Relaxed point defects in MgBeTe2 (I-42d)

Each is one defect in a periodic cell, named by the atoms that it adds and removes. Nearby atoms may have rearranged, and its site needn't be the most stable one. Unless it was free, the lattice is the bulk crystal's, which may come from another functional.

Li in place of one Be atom (Be23LiMg24Te48, charge -1), relaxed in r2SCAN:
96
Lattice="-9.2197 -9.2197 -5.8735 9.2197 -9.2197 -5.8735 6.1465 -6.1465 11.747" pbc="T T T"
Te 1.812 -16.913 -10.286
Mg -0.029 -15.379 -8.827
Te 1.634 -19.788 -7.461
Te -4.626 -13.567 -7.363
Te 1.532 -13.59 -7.342
Be -0.006 -12.328 -5.87
Be 6.147 -12.288 -5.865
Mg 3.039 -9.272 -5.869
Mg 9.207 -9.216 -5.857
Mg 3.073 -15.379 -5.84
Te -4.827 -10.769 -4.475
Te 4.814 -7.685 -4.463
Te 4.849 -19.976 -4.396
Te -1.274 -13.843 -4.39
Te 4.885 -13.822 -4.4
Te 1.25 -10.794 -4.385
Te 7.395 -10.744 -4.407
Te -1.287 -7.697 -4.387
Te 1.342 -16.797 -4.284
Mg 9.235 -12.288 -2.965
Be -6.108 -9.277 -2.989
Be 6.093 -9.166 -2.975
Mg 3.064 -18.413 -2.907
Be 6.15 -15.356 -2.923
Be 0.045 -15.324 -2.884
Mg -3.081 -12.308 -2.943
Mg 3.077 -12.303 -2.911
Be -0.012 -9.24 -2.927
Mg -3.095 -6.157 -2.924
Mg 3.059 -6.153 -2.948
Te 7.568 -7.87 -1.577
Te 4.6 -22.783 -1.463
Te -1.534 -16.627 -1.458
Te 7.686 -14.082 -1.472
Te -1.554 -10.499 -1.455
Te 4.604 -10.482 -1.473
Te -4.623 -7.962 -1.476
Te 1.527 -7.961 -1.471
Te -1.55 -4.349 -1.468
Te 4.627 -16.619 -1.436
Te 1.533 -14.05 -1.391
Mg 6.149 -18.438 0.002
Be 3.069 -15.363 0.025
Be 9.213 -15.353 0.007
Mg -0.013 -12.267 0.046
Mg 6.134 -12.29 0.023
Mg 12.271 -12.296 -0.023
Be -3.1 -9.225 0.003
Be 3.082 -9.214 0.004
Li 9.211 -9.221 0.002
Mg -0.012 -6.161 -0.009
Mg 6.14 -6.147 -0.02
Be 3.072 -3.082 -0.023
Te 4.328 -19.969 1.433
Te 1.805 -4.635 1.435
Te 1.787 -16.912 1.469
Te 7.954 -16.91 1.47
Te -1.826 -13.831 1.478
Te 4.33 -13.834 1.487
Te 10.472 -13.828 1.487
Te 1.805 -10.734 1.488
Te -1.818 -7.686 1.469
Te 4.352 -7.689 1.483
Te 7.857 -10.864 1.58
Be 3.066 -18.453 2.923
Be 9.202 -18.458 2.947
Mg -0.015 -15.373 2.934
Mg 6.14 -15.376 2.928
Mg 12.273 -15.361 2.943
Be -3.096 -12.288 2.936
Be 3.068 -12.288 2.948
Mg -0.009 -9.209 2.943
Be 3.072 -6.154 2.932
Be 9.147 -12.341 2.983
Mg 6.148 -9.246 2.963
Te 4.623 -17.198 4.385
Te 10.749 -17.191 4.402
Te 1.527 -13.568 4.395
Te -1.54 -11.027 4.4
Te 4.578 -11.029 4.445
Te 10.73 -11.034 4.394
Te 1.526 -7.411 4.412
Te 4.605 -4.889 4.409
Te 7.646 -13.619 4.46
Mg 3.102 -15.373 5.828
Be -0.011 -12.306 5.87
Be 6.122 -12.306 5.894
Be 12.26 -12.288 5.857
Mg 3.052 -9.215 5.89
Mg 9.209 -9.226 5.858
Be 6.141 -6.154 5.87
Te 1.253 -10.764 7.345
Te 7.4 -10.755 7.342
Te 4.864 -7.677 7.352
Be 6.131 -9.222 8.812
Te 7.664 -7.948 10.278

Li in place of one Be atom (Be23LiMg24Te48, atomic moments summing to 0.6 μB), relaxed in r2SCAN:
96
Lattice="-9.2197 -9.2197 -5.8735 9.2197 -9.2197 -5.8735 6.1465 -6.1465 11.747" pbc="T T T"
Te 1.819 -16.919 -10.3
Mg 0.017 -15.358 -8.867
Te 1.62 -19.768 -7.466
Te -4.623 -13.565 -7.36
Te 1.533 -13.575 -7.35
Mg 3.09 -15.359 -5.872
Be -0.011 -12.327 -5.867
Be 6.149 -12.298 -5.876
Mg 9.215 -9.222 -5.873
Mg 3.049 -9.298 -5.843
Te -4.83 -10.777 -4.478
Te 4.845 -19.978 -4.408
Te -1.278 -13.834 -4.384
Te 4.882 -13.814 -4.395
Te 1.246 -10.805 -4.371
Te 7.413 -10.761 -4.41
Te -1.284 -7.707 -4.388
Te 4.841 -7.684 -4.436
Te 1.353 -16.747 -4.263
Mg 9.255 -12.315 -2.968
Be -6.104 -9.279 -2.999
Be 6.113 -9.235 -2.968
Mg 3.061 -18.452 -2.915
Be 6.144 -15.356 -2.932
Be 0.015 -15.312 -2.862
Mg -3.09 -12.296 -2.938
Mg 3.072 -12.312 -2.902
Be -0.017 -9.243 -2.92
Mg -3.094 -6.164 -2.936
Mg 3.056 -6.159 -2.933
Te 7.563 -7.821 -1.61
Te 4.595 -22.786 -1.464
Te 4.605 -16.616 -1.453
Te 7.682 -14.078 -1.468
Te -1.562 -10.496 -1.453
Te 4.619 -10.499 -1.458
Te -4.629 -7.965 -1.478
Te 1.533 -7.972 -1.469
Te -1.55 -4.358 -1.472
Te -1.536 -16.631 -1.445
Te 1.531 -14.045 -1.373
Mg 6.15 -18.435 -0.011
Be 3.061 -15.375 0.034
Be 9.218 -15.359 -0.005
Mg 6.141 -12.307 0.04
Be -3.102 -9.219 0.003
Be 3.084 -9.223 0.006
Li 9.231 -9.233 0.019
Mg -0.011 -6.167 -0.012
Mg 6.123 -6.13 0.005
Be 3.07 -3.082 -0.021
Mg -0.032 -12.254 0.064
Te 4.326 -19.96 1.438
Te 1.813 -4.644 1.43
Te 1.785 -16.913 1.484
Te 7.95 -16.899 1.465
Te -1.829 -13.831 1.484
Te 4.334 -13.842 1.498
Te 10.472 -13.828 1.475
Te 1.815 -10.74 1.491
Te -1.822 -7.685 1.476
Te 4.357 -7.701 1.48
Te 7.869 -10.857 1.597
Be 3.066 -18.452 2.934
Be 9.207 -18.451 2.932
Mg -0.022 -15.369 2.944
Mg 6.147 -15.384 2.944
Mg 12.278 -15.366 2.933
Be -3.1 -12.29 2.937
Mg -0.006 -9.205 2.943
Be 3.078 -6.154 2.928
Be 9.154 -12.366 2.986
Be 3.066 -12.291 2.957
Mg 6.137 -9.248 2.98
Te 4.62 -17.196 4.393
Te 10.753 -17.183 4.401
Te 1.525 -13.567 4.397
Te -1.545 -11.022 4.395
Te 4.585 -11.035 4.45
Te 10.727 -11.042 4.406
Te 1.535 -7.41 4.406
Te 4.609 -4.894 4.402
Te 7.664 -13.624 4.481
Mg 3.095 -15.369 5.831
Mg 3.051 -3.086 5.832
Be -0.008 -12.3 5.864
Be 6.126 -12.312 5.905
Be 12.281 -12.302 5.867
Mg 3.053 -9.219 5.888
Mg 9.207 -9.232 5.879
Be 6.136 -6.152 5.879
Te 1.255 -10.766 7.345
Te 4.861 -7.685 7.346
Te 7.401 -10.763 7.353
Be 6.128 -9.223 8.813
Te 7.664 -7.958 10.279
